Relaxed structures: Aea2 Si2CN4(100) on P-3m1 CaMg2Bi2(0001)

3 cells of Si2CN4(100) on 5 of CaMg2Bi2(0001), with [001] along [11-20]; the film is strained by −1.9% and −2.1% in the plane and +2.1% along its normal. The learned potential PET-MAD placed the film on the substrate, for up to three pairs of terminations. DFT then relaxed up to 6 Å on each side of the interface, with the rest of the substrate held and the rest of the film rigid, and the same atoms of each slab alone.

The strained slab of Aea2 Si2CN4(100) alone (21 C, 84 N and 42 Si atoms), relaxed in r2SCAN+rVV10:
147
Lattice="4.7341 0 0 -2.367 20.4993 0 0 0 30.72" pbc="T T F"
N 3.111 6.13 6.537
N 0.744 12.963 6.537
N -1.623 19.797 6.537
N 1.244 2.03 6.756
C 1.071 3.208 6.804
N 0.812 4.4 6.821
N 3.611 8.863 6.756
C 3.438 10.041 6.806
N 3.179 11.233 6.824
N 1.244 15.696 6.757
C 1.071 16.874 6.805
N 0.812 18.066 6.822
Si 1.597 5.847 6.966
Si -0.77 12.68 6.967
Si 1.597 19.513 6.966
Si 1.41 0.488 7.483
Si 3.777 7.321 7.483
Si 1.41 14.154 7.483
N 3.081 0.207 7.781
N 0.714 7.04 7.78
N 3.081 13.874 7.781
N 0.739 0.597 9.109
N 3.106 7.43 9.109
N 0.739 14.263 9.109
Si 3.8 0.921 9.196
N 3.456 2.579 9.228
Si 1.433 7.754 9.196
N 1.089 9.412 9.228
Si -0.934 14.588 9.196
N -1.278 16.245 9.228
C 3.537 3.712 9.644
C 1.17 10.545 9.644
C -1.197 17.378 9.644
N 3.557 4.85 10.032
N 1.19 11.683 10.033
N -1.177 18.516 10.032
Si 3.811 6.499 10.368
Si 1.444 13.332 10.368
Si -0.923 20.166 10.368
N 3.097 0.076 10.521
N 0.73 6.909 10.521
N 3.097 13.742 10.522
N 0.737 0.025 11.896
N 3.104 6.858 11.896
N 0.737 13.691 11.896
Si 1.445 6.49 12.022
Si -0.922 13.323 12.022
Si 1.445 20.156 12.022
N 1.134 4.875 12.328
N -1.233 11.708 12.328
N 1.134 18.541 12.328
C 1.177 3.717 12.597
C -1.19 10.55 12.597
C 1.177 17.383 12.597
N 1.121 2.558 12.863
N 3.487 9.391 12.863
N 1.12 16.224 12.863
Si 1.446 0.945 13.157
Si 3.813 7.778 13.157
Si 1.446 14.611 13.157
N 3.106 0.584 13.279
N 0.739 7.417 13.279
N -1.628 14.25 13.279
N 0.742 0.586 14.679
N 3.109 7.42 14.679
N 0.742 14.253 14.679
Si 3.815 0.939 14.801
Si 1.448 7.772 14.801
Si -0.919 14.605 14.801
N 3.499 2.554 15.104
N 1.132 9.387 15.104
N -1.235 16.22 15.104
C 3.536 3.716 15.373
C 1.169 10.549 15.373
C -1.198 17.382 15.373
N 3.508 4.873 15.648
N 1.141 11.706 15.648
N -1.226 18.539 15.648
Si 3.815 6.492 15.939
Si 1.448 13.325 15.939
Si -0.919 20.158 15.939
N 3.109 0.013 16.061
N 0.742 6.846 16.061
N 3.109 13.679 16.061
N 0.737 0.025 17.46
N 3.104 6.858 17.46
N 0.737 13.691 17.46
Si 1.445 6.49 17.586
Si -0.922 13.323 17.586
Si 1.445 20.156 17.586
N 1.134 4.875 17.892
N -1.233 11.708 17.892
N 1.134 18.541 17.892
C 1.177 3.717 18.161
C -1.19 10.55 18.161
C 1.177 17.383 18.161
N 1.121 2.558 18.427
N 3.487 9.391 18.427
N 1.12 16.224 18.427
Si 1.446 0.945 18.721
Si 3.813 7.778 18.721
Si 1.446 14.611 18.721
N 3.106 0.584 18.842
N 0.739 7.417 18.842
N -1.628 14.25 18.842
N 0.727 0.517 20.217
N 3.094 7.35 20.217
N 0.727 14.183 20.217
Si 3.812 0.933 20.373
Si 1.444 7.766 20.373
Si -0.923 14.599 20.373
N 3.558 2.583 20.704
N 1.191 9.416 20.704
N -1.176 16.249 20.704
C 3.548 3.717 21.096
C 1.181 10.55 21.096
C -1.186 17.383 21.096
N 3.47 4.849 21.506
Si 3.798 6.508 21.546
N 1.103 11.682 21.506
Si 1.431 13.341 21.546
N -1.264 18.515 21.506
Si -0.936 20.174 21.546
N 3.104 0.006 21.634
N 0.737 6.84 21.634
N 3.104 13.673 21.634
N 0.71 0.384 22.962
N 3.077 7.218 22.962
N 0.71 14.051 22.962
Si 3.774 0.127 23.264
Si 1.407 6.96 23.264
Si -0.96 13.793 23.264
Si 1.604 1.607 23.715
Si -0.763 8.44 23.715
Si 1.604 15.273 23.715
N 0.805 3.059 23.751
N 3.172 9.893 23.751
N 0.805 16.726 23.751
C 1.079 4.244 23.866
C 3.446 11.077 23.866
C 1.079 17.91 23.866
N 1.242 5.414 23.989
N -1.125 12.247 23.989
N 1.242 19.08 23.989
N 3.111 1.339 24.185
N 0.744 8.172 24.185
N -1.623 15.005 24.185
